Relaxed structures from a DFT study of an O vacancy near the interface of HfO2/SiO2 on Si(110)

They can include metastable forms and reference structures, such as a clean host or a free molecule. Learned potentials proposed many of the starting structures, and made any amorphous part.

A periodic cell (H4Hf34O129Si122, charge +2), relaxed in r2SCAN:
289
Lattice="10.8885 0 0 0 11.549 0 -0.6497 0.8591 35.8661" pbc="T T T"
Si 2.368 5.843 0.156
Si 7.986 5.994 0.233
Si 6.67 7.964 0.237
Si 2.512 9.859 0.239
Si 6.729 3.952 0.32
Si 1.154 7.902 0.308
Si 7.866 10.023 0.32
Si 2.548 2.127 0.447
Si 1.196 0.217 0.548
Si 6.462 0.361 0.509
Si 8.064 2.036 0.497
Si 1.068 3.932 0.512
Si 3.892 5.952 2.063
Si 9.294 5.968 2.245
Si 5.268 7.898 2.165
Si 3.85 9.791 2.214
Si 5.321 4.06 2.257
Si 10.683 7.904 2.267
Si 9.29 9.84 2.254
Si 5.14 0.197 2.387
Si 10.723 0.16 2.437
Si 9.394 2.088 2.401
Si 3.895 2.173 2.36
Si 10.652 4.044 2.42
Si 2.546 5.976 4.084
Si 6.577 7.883 4.145
Si 6.595 0.175 4.228
Si 7.94 2.108 4.241
Si 6.618 4.061 4.22
Si 7.966 5.984 4.191
Si 1.143 7.88 4.194
Si 2.521 9.782 4.184
Si 7.951 9.799 4.196
Si 1.206 0.176 4.29
Si 2.502 2.149 4.255
Si 1.164 4.078 4.28
Si 5.226 0.185 6.132
Si 10.678 0.184 6.146
Si 5.239 4.052 6.135
Si 3.874 5.97 6.057
Si 9.313 5.976 6.128
Si 5.234 7.885 6.081
Si 10.69 7.884 6.135
Si 3.879 9.801 6.118
Si 9.313 9.803 6.132
Si 3.888 2.125 6.155
Si 9.322 2.118 6.158
Si 10.676 4.056 6.191
Si 2.517 5.956 8.008
Si 7.942 5.974 8.04
Si 6.565 7.881 8.015
Si 1.168 11.739 8.028
Si 6.576 11.74 8.047
Si 2.528 2.118 8.082
Si 7.942 2.113 8.078
Si 1.161 4.033 8.112
Si 6.593 4.041 8.071
Si 1.167 7.893 8.054
Si 2.526 9.813 8.063
Si 7.928 9.803 8.057
Si 3.892 5.919 9.94
Si 9.339 5.972 9.929
Si 5.214 7.888 9.947
Si 10.639 11.732 9.872
Si 3.848 2.119 10.048
Si 9.311 2.119 10
Si 5.256 4.005 10.029
Si 10.646 4.041 10.018
Si 10.681 7.907 9.964
Si 3.869 9.822 10.021
Si 9.302 9.815 9.975
Si 5.233 11.741 9.976
Si 1.077 11.725 11.748
Si 2.334 5.897 11.765
Si 8.024 5.964 11.847
Si 6.684 7.865 11.77
Si 6.662 11.748 11.834
Si 2.327 2.154 11.894
Si 6.714 4.019 11.92
Si 1.176 7.912 11.875
Si 8.046 2.07 12
Si 8.034 9.81 11.971
Si 2.503 9.856 11.968
Si 0.912 4.004 12.084
Si 3.939 5.792 13.368
Si 5.187 0.443 13.602
Si 3.747 2.207 13.71
Si 5.237 3.96 13.746
Si 5.48 8.245 13.691
Si -0.123 11.739 13.72
Si 9.237 6.021 13.835
Si -0.087 7.784 13.816
Si 4.056 10.016 13.76
Si 9.517 9.719 13.885
Si 9.2 1.914 14.104
Si 10.384 4.004 14.134
O 4.418 7.063 14.219
O 1.26 0.358 14.668
H 5.873 0.713 14.871
H 8.264 6.235 14.943
O 6.498 8.498 14.908
O 0.862 7.773 15.192
O 8.224 1.554 15.411
O 3.391 2.421 15.38
O 5.531 3.905 15.419
O 8.852 9.43 15.374
O 3.864 9.71 15.377
O 0.238 4.21 15.62
Si 7.359 9.316 15.991
O 6.886 10.859 16.157
Si 1.294 11.55 16.24
O 0.486 10.155 16.342
Si 4.394 3.23 16.401
Si 0.947 8.62 16.567
Si 7.648 0.658 16.659
Si 3.467 9.902 16.917
O 2.734 11.354 16.94
O 0.544 1.158 17.013
Si -0.173 4.491 17.156
O 2.439 8.666 17.199
O 9.354 5.362 17.312
O 7.212 8.515 17.36
O 6.518 1.487 17.526
O -0.057 8.05 17.664
O 8.827 11.76 17.665
O 1.017 5.282 17.909
O 10.419 3.161 18.018
O 4.561 9.915 18.106
Si 0.51 1.948 18.399
O 7.051 5.913 18.635
Si 8.641 5.767 18.691
O 1.985 2.361 18.966
Si 6.545 1.824 19.142
O 9.009 7.335 19.152
Hf 6.88 7.964 19.206
Si 10.509 8.008 19.23
O 7.315 3.204 19.331
Hf 3.671 3.674 19.439
Si 1.256 5.528 19.517
Hf 9.165 11.146 19.509
O -0.044 1.03 19.646
O 2.855 5.513 19.642
O 4.804 7.908 19.681
Si 4.266 9.488 19.672
O 5.032 2.056 19.763
O 0.637 6.979 19.944
O 7.768 9.652 19.866
O 7.296 0.633 19.972
O 10.424 9.451 19.962
O 9.017 4.995 20.066
O 2.778 9.833 20.139
O 0.606 4.366 20.426
O 5.037 4.816 20.497
Hf 7.024 4.582 20.737
O 5.296 10.123 20.745
O 6.76 6.746 21.018
Hf 1.63 1.456 21.096
O 3.041 2.996 21.142
Hf 4.574 6.694 21.49
O 9.081 11.318 21.525
Hf 6.96 10.785 21.63
O 3.217 12.06 21.794
Hf 10.14 4.674 21.902
O 3.144 7.992 22.018
O 0.768 11.22 21.983
Hf 4.634 2.119 22.063
O 6.421 3.081 22.051
O 9.613 7.457 22.087
Hf 10.05 9.451 22.232
Hf 2.543 10.015 22.162
O 8.12 5.043 22.523
O 7.852 9.221 22.575
O 5.689 12.016 22.636
O 9.492 2.899 22.674
O 1.061 2.18 22.825
O 3.447 5.592 22.786
Hf 7.805 7.144 22.823
O 0.999 8.803 22.946
O 0.58 5.545 22.959
O 5.672 7.432 23.119
Hf 10.166 0.905 23.25
Hf 1.815 6.989 23.457
O 3.777 2.919 23.734
Hf 7.62 2.943 23.752
O 3.834 10.037 23.772
O 8.26 1.01 23.867
O 9.825 10.508 23.886
O 6.006 4.711 24.439
Hf 4.042 4.881 24.565
O 6.349 10.129 24.617
Hf 5.026 11.683 24.616
Hf 4.931 8.512 24.66
O 6.069 1.906 24.771
Hf 1.945 2.311 24.778
O 8.376 6.757 24.754
O 3.383 7.131 24.813
O 0.217 1.171 25.015
O 3.18 0.782 25.269
O 2.112 4.296 25.288
O 0.727 6.811 25.34
Hf 8.327 10.517 25.434
O 7.989 3.539 25.645
Hf 7.182 5.466 26.023
O 5.892 7.098 26.011
O 9.797 9.228 26.009
Hf 9.848 7.343 26.124
O 8.901 12.029 26.481
O 4.569 9.268 26.619
Hf 6.464 2.363 26.737
O 3.909 5.447 26.664
O 5.355 11.828 26.656
Hf 1.763 5.698 26.84
O 1.628 2.049 26.894
O 7.416 9.781 27.067
Hf -0.074 12.07 27.061
O 4.418 2.582 27.169
O 8.612 6.153 27.329
Hf 3.291 0.8 27.433
O 6.243 4.302 27.389
O 1.764 10.851 27.39
Hf 4.496 7.361 27.491
O 0.163 4.655 27.57
O 2.49 7.579 27.608
O -0.052 7.377 27.965
Hf 5.805 10.214 27.965
Hf 1.139 9.053 28.269
Hf 4.419 4.186 28.427
O -0.406 1.75 28.495
O 6.813 1.738 28.542
O 2.479 4.562 28.486
O -0.502 10.444 28.464
Hf 1.056 3.047 28.716
Hf 9.785 5.661 28.987
O 4.917 6.064 29.045
O 5.403 8.513 28.966
O 4.334 11.445 29.021
O 2.658 1.829 29.263
O 7.996 11.313 29.567
O 8.262 4.623 29.735
Si 9.453 10.626 29.791
Si 7.307 1.187 29.965
O 0.202 4.336 30.14
O 1.725 8.975 30.084
O 4.692 3.294 30.308
O 9.081 9.16 30.256
Hf 4.115 1.141 30.612
O 8.361 2.19 30.639
O 9.766 6.766 30.623
Hf 5.355 7.201 30.67
O 6.043 0.917 30.927
O -0.55 11.447 30.857
Si 8.174 3.742 31.082
O 7.224 7.464 31.093
Si 8.773 7.895 31.189
O 3.982 8.395 31.372
Si 2.387 8.473 31.496
O 0.404 2.284 31.612
Si 0.051 3.874 31.708
Si 5.187 4.034 31.718
O 4.808 5.578 31.73
O 6.785 3.892 31.886
O 1.791 7.016 31.884
Si -0.263 0.87 32.102
O 9.392 4.084 32.119
O 3.27 11.756 32.115
O 1.104 4.632 32.669
O 9.033 8.372 32.714
O 1.984 9.479 32.684
O 4.408 3.066 32.794
O 9.249 1.102 32.915
Si 2.251 11.009 33.127
O 0.82 11.748 33.079
Si 1.278 6.181 33.159
O -0.191 6.618 33.648
Si 9.573 7.688 34.052
Si 4.318 3.035 34.425
Si 8.932 1.142 34.487
O 2.26 6.402 34.456
O 2.717 10.95 34.694
O 8.39 6.905 34.835
O 8.107 2.481 34.905
O 2.774 3.049 34.905
O 5.075 4.389 34.93
H 5.104 8.803 34.923
O 8.154 11.319 34.891
O 4.996 1.668 34.989
O 10.236 8.833 34.988
O -0.538 1.254 35.216
H -0.535 4.617 35.246

A periodic cell (H4Hf34O129Si122, charge +2), relaxed in HSE06:
289
Lattice="10.8885 0 0 0 11.549 0 -0.6497 0.8591 35.8661" pbc="T T T"
Si 2.383 5.85 0.184
Si 6.748 3.958 0.33
Si 7.999 6.003 0.251
Si 1.168 7.905 0.329
Si 6.687 7.973 0.251
Si 2.528 9.86 0.259
Si 7.883 10.03 0.336
Si 6.486 0.371 0.531
Si 8.087 2.045 0.517
Si 2.568 2.13 0.462
Si 1.092 3.936 0.537
Si 1.216 0.22 0.564
Si 3.912 5.962 2.074
Si 9.316 5.98 2.249
Si 5.285 7.907 2.171
Si 3.874 9.8 2.222
Si 5.336 4.069 2.251
Si 10.699 7.917 2.276
Si 9.31 9.852 2.26
Si 5.159 0.207 2.4
Si 10.74 0.171 2.445
Si 9.418 2.1 2.416
Si 3.916 2.182 2.364
Si 10.67 4.058 2.435
Si 2.567 5.991 4.089
Si 6.598 7.896 4.141
Si 6.62 0.188 4.232
Si 7.959 2.122 4.243
Si 2.517 2.163 4.243
Si 6.642 4.076 4.199
Si 7.985 6 4.181
Si 1.168 7.895 4.192
Si 2.544 9.797 4.184
Si 7.968 9.811 4.192
Si 1.229 0.189 4.288
Si 1.186 4.094 4.288
Si 5.252 0.205 6.129
Si 10.695 0.199 6.134
Si 3.913 2.143 6.123
Si 5.257 4.071 6.094
Si 3.892 5.988 6.058
Si 9.337 5.996 6.106
Si 5.254 7.899 6.069
Si 10.712 7.902 6.122
Si 3.911 9.82 6.107
Si 9.335 9.819 6.118
Si 9.345 2.135 6.154
Si 10.694 4.075 6.191
Si 1.198 0.204 8
Si 6.606 0.214 8.043
Si 2.541 2.14 8.029
Si 6.62 4.062 8.007
Si 2.543 5.978 8.012
Si 7.963 5.996 8.006
Si 1.197 7.915 8.029
Si 6.589 7.903 7.994
Si 2.551 9.832 8.038
Si 7.949 9.822 8.033
Si 7.974 2.138 8.075
Si 1.184 4.059 8.104
Si 10.671 11.744 9.839
Si 5.258 4.042 9.923
Si 9.389 6.008 9.867
Si -0.171 7.936 9.932
Si 5.222 7.909 9.91
Si 9.325 9.836 9.939
Si 3.866 2.141 9.97
Si 9.371 2.137 9.985
Si 10.699 4.083 10.03
Si 3.891 5.957 9.956
Si 3.876 9.838 10
Si 5.235 11.757 9.951
Si 6.843 4.035 11.68
Si 6.699 7.906 11.717
Si 1.087 11.738 11.729
Si 2.319 2.187 11.777
Si 8.068 6.022 11.763
Si 1.201 7.896 11.842
Si 6.631 11.77 11.826
Si 2.492 5.961 11.879
Si 8.027 9.846 11.912
Si 2.496 9.859 11.941
Si 8.066 2.053 11.952
Si 0.988 4.086 12.093
Si 5.371 4.139 13.412
Si 3.788 2.265 13.518
Si 5.16 0.415 13.627
Si 4.029 6.142 13.646
Si 5.423 8.079 13.626
Si 4.047 9.925 13.741
Si -0.156 11.733 13.684
Si 9.247 6.008 13.77
Si -0.105 7.793 13.755
Si 9.472 9.704 13.822
Si 9.172 1.9 14.075
Si 10.379 3.986 14.091
O 1.205 0.376 14.653
H 5.83 0.735 14.888
H 8.257 6.21 14.864
O 6.354 8.363 14.936
O 3.157 2.77 15.104
O 5.57 4.041 15.184
Si 3.959 4.145 15.174
O 3.333 5.61 15.182
O 0.805 7.813 15.155
O 8.743 9.35 15.264
O 8.216 1.5 15.385
O 3.827 9.628 15.356
O 0.156 4.175 15.612
Si 7.272 9.245 15.932
O 6.853 10.808 16.117
Si 1.263 11.553 16.214
O 0.425 10.18 16.326
Si 0.873 8.64 16.532
Si 7.622 0.607 16.63
Si 3.416 9.87 16.884
O 2.721 11.336 16.863
O 0.579 1.164 17.041
Si -0.236 4.466 17.14
O 2.355 8.674 17.184
O 9.274 5.305 17.316
O 7.168 8.491 17.339
O 6.533 1.441 17.526
O -0.141 8.078 17.624
O 8.805 11.7 17.636
O 0.937 5.302 17.863
O 10.425 3.149 18.043
O 4.487 9.874 18.094
Si 0.516 1.942 18.425
Si 8.596 5.741 18.697
O 7.006 5.9 18.666
O 1.986 2.354 19.023
Si 6.518 1.822 19.112
O 8.976 7.312 19.14
Hf 6.857 7.963 19.185
Si 10.467 8.014 19.192
O 7.265 3.211 19.334
O 2.824 5.495 19.533
Si 1.224 5.551 19.453
Hf 9.138 11.148 19.49
Hf 3.595 3.648 19.618
O -0.048 1.018 19.657
O 4.991 2.087 19.711
O 4.789 7.911 19.714
Si 4.232 9.484 19.671
O 7.74 9.656 19.843
O 0.627 7.007 19.885
O 10.379 9.443 19.948
O 7.275 0.649 19.974
O 8.98 4.983 20.075
O 2.759 9.823 20.181
O 0.596 4.417 20.41
O 4.987 4.83 20.588
Hf 6.987 4.577 20.745
O 5.277 10.147 20.707
O 6.743 6.747 21.034
Hf 1.606 1.392 21.145
O 3.008 2.98 21.275
Hf 4.588 6.718 21.54
O 9.063 11.307 21.521
Hf 6.945 10.776 21.597
O 3.212 12.04 21.838
Hf 10.127 4.685 21.895
O 0.753 11.195 21.994
O 6.4 3.062 22.064
O 9.605 7.452 22.103
O 3.146 7.997 22.065
Hf 4.635 2.089 22.167
Hf 10.031 9.449 22.229
Hf 2.541 9.992 22.203
O 8.098 5.036 22.522
O 7.829 9.209 22.544
O 9.497 2.917 22.691
O 5.684 11.976 22.67
O 3.433 5.602 22.817
Hf 7.798 7.141 22.826
O 1.046 2.132 22.861
O 0.567 5.545 22.957
O 0.985 8.793 22.961
O 5.677 7.429 23.156
Hf 10.14 0.898 23.294
Hf 1.802 6.976 23.479
O 3.765 2.915 23.788
Hf 7.615 2.957 23.761
O 3.84 10.022 23.817
O 8.255 1.048 23.887
O 9.785 10.494 23.891
O 5.987 4.712 24.464
Hf 4.024 4.895 24.602
Hf 4.929 8.495 24.704
O 6.358 10.096 24.669
Hf 5.04 11.648 24.665
O 6.048 1.897 24.776
Hf 1.942 2.294 24.82
O 8.363 6.748 24.765
O 3.38 7.116 24.839
O 0.221 1.15 25.047
O 3.193 0.772 25.304
O 2.11 4.283 25.323
O 0.73 6.778 25.354
Hf 8.332 10.462 25.493
O 7.964 3.535 25.659
Hf 7.17 5.459 26.041
O 5.879 7.087 26.048
O 9.805 9.187 26.029
Hf 9.851 7.303 26.131
O 8.926 11.985 26.492
Hf 6.444 2.361 26.749
O 3.896 5.444 26.702
O 4.569 9.258 26.657
O 5.372 11.82 26.691
O 1.631 2.029 26.926
Hf 1.755 5.688 26.883
O 7.418 9.753 27.125
Hf -0.061 12.053 27.09
O 4.416 2.568 27.214
O 8.62 6.129 27.333
O 6.226 4.299 27.401
O 1.762 10.834 27.42
Hf 3.292 0.79 27.467
Hf 4.49 7.351 27.534
O 0.163 4.633 27.604
O 2.488 7.569 27.636
O -0.034 7.34 27.963
Hf 5.801 10.199 28.005
Hf 1.134 9.036 28.297
O -0.397 1.739 28.513
O 6.843 1.759 28.547
Hf 4.418 4.184 28.459
O 2.476 4.543 28.514
O -0.495 10.428 28.501
Hf 1.053 3.035 28.754
Hf 9.781 5.651 29.009
O 5.393 8.503 29.002
O 4.337 11.436 29.043
O 4.91 6.06 29.082
O 2.662 1.813 29.291
O 8.016 11.334 29.575
O 8.262 4.626 29.765
Si 9.46 10.636 29.824
Si 7.321 1.2 29.97
O 1.733 8.949 30.103
O 0.2 4.34 30.164
O 4.692 3.291 30.339
O 9.059 9.186 30.301
Hf 4.125 1.136 30.638
O 9.747 6.79 30.614
O 8.362 2.198 30.664
Hf 5.355 7.196 30.712
O 6.054 0.915 30.918
O -0.539 11.456 30.881
Si 8.177 3.746 31.109
O 7.218 7.481 31.132
Si 8.765 7.907 31.216
O 3.98 8.385 31.405
Si 2.387 8.468 31.523
O 0.406 2.294 31.625
Si 0.052 3.881 31.733
Si 5.192 4.028 31.747
O 4.813 5.569 31.758
O 6.789 3.896 31.906
O 1.789 7.019 31.919
Si -0.25 0.879 32.125
O 9.396 4.091 32.14
O 3.295 11.749 32.139
O 1.106 4.637 32.689
O 9.05 8.364 32.737
O 1.983 9.492 32.689
O 4.423 3.058 32.819
O 9.268 1.107 32.939
Si 2.266 11.011 33.146
O 0.848 11.768 33.085
Si 1.283 6.181 33.194
O -0.186 6.61 33.679
Si 9.585 7.686 34.078
Si 8.951 1.142 34.512
Si 4.34 3.037 34.451
O 2.266 6.406 34.482
O 2.723 10.94 34.709
O 8.394 6.914 34.85
O 8.139 2.484 34.934
O 2.798 3.057 34.926
O 5.104 4.391 34.936
H 5.133 8.815 34.929
O 8.161 11.326 34.903
O 5.018 1.675 35.014
O -0.632 8.827 35.006
O -0.517 1.234 35.231
H -0.507 4.626 35.27

A periodic cell (H4Hf34O129Si122, charge +1, net moment 1 μB), relaxed in HSE06:
289
Lattice="10.8885 0 0 0 11.549 0 -0.6497 0.8591 35.8661" pbc="T T T"
Si 2.39 5.855 0.191
Si 8.01 6.003 0.282
Si 1.17 7.909 0.334
Si 6.7 7.975 0.269
Si 2.538 9.862 0.259
Si 7.893 10.037 0.342
Si 6.756 3.962 0.355
Si 6.493 0.379 0.531
Si 8.098 2.048 0.525
Si 2.579 2.136 0.474
Si 1.101 3.941 0.548
Si 1.226 0.224 0.568
Si 3.918 5.963 2.091
Si 5.294 7.907 2.188
Si 3.881 9.8 2.229
Si 5.343 4.068 2.276
Si 9.327 5.98 2.274
Si 10.708 7.918 2.289
Si 9.317 9.855 2.271
Si 5.17 0.207 2.405
Si 9.427 2.099 2.426
Si 3.922 2.18 2.382
Si 10.754 0.171 2.455
Si 10.683 4.057 2.45
Si 2.577 5.988 4.115
Si 6.627 0.186 4.244
Si 6.647 4.072 4.228
Si 7.993 5.996 4.206
Si 1.177 7.893 4.209
Si 6.605 7.893 4.163
Si 2.554 9.795 4.197
Si 7.979 9.809 4.209
Si 1.236 0.186 4.306
Si 7.969 2.12 4.259
Si 2.528 2.159 4.269
Si 1.195 4.09 4.307
Si 5.262 0.2 6.145
Si 5.268 4.064 6.132
Si 3.899 5.981 6.092
Si 9.344 5.989 6.132
Si 5.264 7.892 6.094
Si 10.723 7.894 6.145
Si 3.92 9.813 6.124
Si 9.345 9.812 6.139
Si 10.704 0.194 6.155
Si 3.92 2.137 6.156
Si 9.352 2.131 6.174
Si 10.706 4.069 6.213
Si 1.209 0.196 8.022
Si 7.97 5.985 8.033
Si 6.595 7.891 8.024
Si 6.615 0.205 8.06
Si 2.554 2.133 8.07
Si 7.981 2.132 8.096
Si 1.193 4.051 8.13
Si 6.621 4.053 8.057
Si 2.559 5.966 8.059
Si 1.209 7.903 8.054
Si 2.562 9.823 8.056
Si 7.958 9.811 8.056
Si 9.393 5.996 9.894
Si 5.226 7.89 9.941
Si 10.679 11.734 9.859
Si 3.875 2.139 10.02
Si 9.382 2.125 10.002
Si 5.285 4.03 9.998
Si 3.897 5.935 10.021
Si -0.16 7.918 9.957
Si 3.888 9.827 10.018
Si 9.334 9.82 9.965
Si 5.243 11.753 9.968
Si -0.182 4.072 10.054
Si 1.105 11.736 11.741
Si 6.828 4.024 11.801
Si 8.062 6 11.781
Si 6.684 7.881 11.764
Si 6.638 11.766 11.842
Si 2.351 2.174 11.852
Si 1.222 7.871 11.861
Si 8.011 9.827 11.923
Si 8.074 2.051 11.961
Si 2.52 5.942 11.972
Si 2.497 9.845 11.952
Si 1.007 4.072 12.108
Si 5.345 4.108 13.533
Si 5.134 0.424 13.61
Si 3.818 2.331 13.606
Si 5.373 8.019 13.664
Si 4.063 9.917 13.73
Si -0.151 11.709 13.684
Si 4.046 6.027 13.782
Si 9.256 5.999 13.778
Si -0.1 7.784 13.763
Si 9.467 9.688 13.818
Si 9.194 1.889 14.075
Si 10.398 3.981 14.095
O 1.215 11.861 14.656
H 5.851 0.664 14.863
H 8.271 6.203 14.877
O 6.33 8.349 14.957
O 3.253 2.775 15.166
O 5.601 3.983 15.235
O 0.811 7.811 15.167
O 3.453 5.511 15.301
O 8.733 9.34 15.263
O 8.228 1.484 15.382
O 3.815 9.679 15.356
O 0.18 4.191 15.617
Si 4.055 4.065 15.785
Si 7.262 9.236 15.923
O 6.847 10.796 16.129
Si 1.247 11.533 16.222
O 0.411 10.161 16.376
Si 0.891 8.626 16.546
Si 7.617 0.598 16.613
Si 3.417 9.888 16.883
O 2.689 11.338 16.913
O 0.53 1.161 17
Si -0.216 4.475 17.14
O 2.378 8.671 17.186
O 9.309 5.34 17.317
O 7.177 8.491 17.341
O 6.533 1.437 17.513
O -0.098 8.034 17.65
O 8.792 11.69 17.635
O 0.964 5.269 17.907
O 10.395 3.153 18.024
O 4.501 9.894 18.086
Si 0.488 1.942 18.381
Si 8.606 5.75 18.689
O 7.015 5.895 18.652
O 1.959 2.356 18.965
Si 6.526 1.817 19.094
O 8.968 7.322 19.142
Hf 6.853 7.959 19.17
Si 10.468 8 19.207
O 7.285 3.198 19.325
Hf 3.611 3.675 19.454
Si 1.206 5.526 19.503
Hf 9.132 11.14 19.476
O -0.064 1.02 19.627
O 2.804 5.51 19.637
O 5.002 2.083 19.703
O 4.779 7.912 19.684
Si 4.228 9.487 19.651
O 0.588 6.974 19.934
O 7.728 9.649 19.855
O 7.27 0.64 19.964
O 10.376 9.435 19.95
O 8.979 4.992 20.07
O 2.747 9.816 20.145
O 0.568 4.372 20.429
O 4.991 4.813 20.504
Hf 6.984 4.576 20.718
O 5.256 10.14 20.711
O 6.716 6.739 21.02
Hf 1.595 1.437 21.08
O 3.008 2.991 21.141
Hf 4.55 6.698 21.478
O 9.051 11.305 21.511
Hf 6.93 10.778 21.588
O 3.188 12.056 21.776
Hf 10.104 4.681 21.899
Hf 4.613 2.107 22.038
O 6.39 3.075 22.048
O 3.125 7.994 22.037
O 0.74 11.216 21.969
O 9.574 7.457 22.099
Hf 10.009 9.448 22.219
Hf 2.513 10.008 22.155
O 8.081 5.039 22.508
O 7.812 9.219 22.563
O 5.663 12.011 22.628
O 9.469 2.911 22.692
O 1.032 2.161 22.811
O 3.419 5.596 22.781
Hf 7.766 7.137 22.814
O 0.968 8.799 22.931
O 0.547 5.554 22.951
O 5.641 7.422 23.122
Hf 10.135 0.9 23.248
Hf 1.789 6.986 23.448
O 3.762 2.908 23.711
Hf 7.59 2.941 23.748
O 3.806 10.036 23.773
O 8.237 1.017 23.862
O 9.795 10.508 23.877
O 5.981 4.701 24.448
Hf 4.019 4.879 24.548
O 6.31 10.123 24.631
Hf 4.996 11.68 24.605
O 8.346 6.726 24.749
Hf 4.897 8.507 24.653
O 6.054 1.891 24.786
Hf 1.924 2.305 24.757
O 3.356 7.113 24.816
O 0.209 1.169 25.005
O 3.156 0.79 25.261
O 2.106 4.286 25.273
O 0.71 6.797 25.341
Hf 8.297 10.51 25.433
O 7.955 3.534 25.644
Hf 7.155 5.458 26.023
O 5.869 7.096 26.009
O 9.721 9.189 25.984
Hf 9.823 7.314 26.115
O 8.918 12.011 26.459
O 4.527 9.247 26.609
O 5.29 11.818 26.648
Hf 6.441 2.359 26.743
O 3.899 5.432 26.662
Hf 1.76 5.687 26.825
O 1.614 2.054 26.888
O 7.379 9.835 27.088
Hf -0.078 12.076 27.055
O 4.413 2.575 27.204
O 8.598 6.137 27.322
Hf 3.266 0.808 27.428
O 6.232 4.289 27.405
O 1.748 10.845 27.381
Hf 4.471 7.349 27.485
O 0.156 4.673 27.575
O 2.462 7.558 27.605
Hf 5.742 10.215 27.947
O -0.091 7.401 27.963
Hf 1.125 9.048 28.277
Hf 4.409 4.193 28.44
O 6.842 1.669 28.512
O -0.412 1.765 28.479
O 2.469 4.559 28.477
O -0.49 10.459 28.481
Hf 1.044 3.055 28.716
Hf 9.774 5.674 28.991
O 4.905 6.071 29.045
O 5.358 8.513 28.953
O 4.302 11.445 29.017
O 2.644 1.835 29.264
O 8.043 11.31 29.638
O 8.259 4.628 29.735
Si 9.506 10.653 29.835
Si 7.32 1.175 29.962
O 0.197 4.351 30.139
O 1.741 8.957 30.079
O 4.682 3.301 30.328
O 9.193 9.189 30.334
Hf 4.11 1.146 30.607
O 8.344 2.202 30.637
O 9.732 6.768 30.629
Hf 5.358 7.223 30.664
O 6.036 0.914 30.896
O -0.483 11.494 30.87
Si 8.174 3.751 31.081
O 7.221 7.556 31.055
Si 8.78 7.919 31.213
O 3.985 8.399 31.384
Si 2.392 8.487 31.505
O 0.418 2.32 31.629
Si 0.053 3.904 31.713
Si 5.192 4.047 31.732
O 4.833 5.593 31.72
O 6.789 3.906 31.883
O 1.791 7.044 31.919
Si -0.229 0.904 32.13
O 9.392 4.097 32.112
O 3.299 11.776 32.129
O 1.105 4.663 32.666
O 1.989 9.52 32.662
O 4.427 3.101 32.824
O 9.007 8.342 32.754
O 9.281 1.117 32.937
Si 2.279 11.031 33.143
O 0.864 11.797 33.097
Si 1.283 6.2 33.19
O -0.188 6.619 33.671
Si 9.578 7.683 34.091
Si 8.96 1.149 34.514
Si 4.352 3.061 34.458
O 2.264 6.417 34.48
O 2.735 10.939 34.704
O 8.148 2.491 34.935
O 2.81 3.072 34.936
O 8.407 6.901 34.879
H 5.149 8.807 34.944
O 8.169 11.333 34.903
O 5.032 1.694 35.01
O 5.115 4.41 34.952
O -0.629 8.829 35.005
O -0.508 1.24 35.234
H -0.493 4.63 35.277
